Relaxed structures: GaAs0.875P0.125/Al0.75Ga0.25As0.875P0.125 on GaAs0.875P0.125(001)

Each layer is strained to the substrate's lattice, and an alloy is one quasirandom cell.

Bulk Al0.75Ga0.25As0.875P0.125, strained in its (001) plane (12 Al, 14 As, 4 Ga and 2 P atoms), relaxed in r2SCAN+rVV10:
32
Lattice="7.9535 0 0 0 7.9535 0 0 0 11.2923" pbc="T T T"
Ga 3.978 -0.001 0.708
Al 4.018 3.977 0.749
Al 7.952 7.948 0.713
Al 7.912 3.985 0.752
As 1.995 3.986 2.129
P 5.959 3.987 2.131
As 1.993 7.944 2.133
As 5.96 7.944 2.135
Al 1.99 1.991 3.529
Al 5.963 2.032 3.493
Al 5.921 5.923 3.531
Al 2.033 5.962 3.568
As 3.984 1.995 4.927
As 7.945 1.994 4.929
P 3.985 5.957 4.927
As 7.945 5.96 4.923
Ga 3.976 4.021 6.315
Al 7.952 3.982 6.348
Ga 3.983 7.907 6.304
Al 7.947 7.948 6.338
As 1.996 3.98 7.752
As 5.957 3.984 7.753
As 1.996 7.949 7.75
As 5.959 7.947 7.75
Al 2 1.993 9.179
Al 5.955 1.987 9.165
Ga 1.993 5.959 9.182
Al 5.962 5.968 9.17
As 3.984 2.001 10.601
As 7.947 1.998 10.596
As 3.986 5.954 10.6
As 7.944 5.958 10.597

A superlattice of the two layers (19 Al, 41 As, 29 Ga and 7 P atoms), relaxed in r2SCAN:
96
Lattice="7.9535 0 0 0 7.9535 0 0 0 33.8045" pbc="T T T"
Ga 3.99 7.91 0.642
Ga 4.022 4.018 0.697
Ga 7.908 3.98 0.733
Ga 7.943 7.952 0.679
As 1.996 3.984 2.088
P 5.958 3.985 2.089
As 1.998 7.947 2.071
As 5.958 7.947 2.088
Ga 1.996 1.988 3.494
Ga 5.958 2.034 3.459
Ga 5.965 5.921 3.467
Ga 1.989 5.966 3.503
As 3.985 1.994 4.902
As 7.946 1.994 4.902
As 3.985 5.959 4.902
As 7.946 5.959 4.902
Ga 3.985 0 6.315
Ga 0.001 3.983 6.332
Ga 3.977 3.976 6.323
Ga 7.947 7.946 6.324
As 1.995 3.984 7.743
As 5.959 3.983 7.743
As 1.996 7.944 7.743
As 5.959 7.945 7.744
Ga 5.963 1.987 9.142
Ga 1.99 1.994 9.15
Ga 2.034 5.957 9.186
Ga 5.921 5.964 9.177
As 3.982 1.992 10.56
As 7.947 1.994 10.559
P 3.984 5.957 10.558
As 7.948 5.958 10.555
Ga 3.977 7.906 11.919
Ga 4.019 4.019 11.95
Ga 7.908 3.979 11.987
Ga 0 7.95 11.956
As 1.995 3.983 13.343
P 5.955 3.985 13.342
As 5.957 7.946 13.345
As 1.996 7.945 13.36
Ga 5.956 2.034 14.712
Ga 5.964 5.92 14.723
Ga 1.994 1.998 14.764
Ga 1.987 5.953 14.775
As 3.992 2.01 16.166
As 7.935 2.006 16.165
As 3.993 5.944 16.167
As 7.935 5.947 16.168
Ga 3.989 0 17.555
Al 4.02 3.977 17.616
Al 7.909 3.984 17.618
Al 7.941 7.948 17.563
As 1.994 3.987 18.99
P 5.958 3.986 18.998
As 1.993 7.944 18.975
As 5.96 7.946 18.997
Al 1.99 1.989 20.386
Al 5.962 2.031 20.358
Al 5.921 5.925 20.394
Al 2.033 5.965 20.424
As 3.982 1.995 21.789
As 7.947 1.994 21.79
P 3.983 5.959 21.789
As 7.947 5.962 21.784
Al 0 3.982 23.21
Ga 3.975 4.022 23.18
Ga 3.983 7.909 23.172
Al 7.948 7.949 23.202
As 1.994 3.981 24.618
As 5.958 3.984 24.618
As 1.994 7.95 24.616
As 5.96 7.948 24.616
Al 1.999 1.993 26.045
Al 5.956 1.987 26.032
Al 5.963 5.969 26.037
Ga 1.992 5.961 26.05
As 3.983 2 27.468
As 7.948 1.997 27.463
As 3.986 5.956 27.468
As 7.944 5.959 27.465
Ga 3.975 0 28.874
Al 4.017 3.977 28.908
Al 7.913 3.984 28.909
Al 0.002 7.949 28.877
As 1.993 3.987 30.288
P 5.959 3.988 30.286
As 1.991 7.944 30.31
As 5.963 7.945 30.294
Al 5.962 2.034 31.649
Al 1.991 2.002 31.702
Al 5.922 5.922 31.689
Al 2.035 5.952 31.741
As 3.994 2.005 33.089
As 7.936 2.006 33.088
P 3.995 5.947 33.091
As 7.938 5.949 33.085
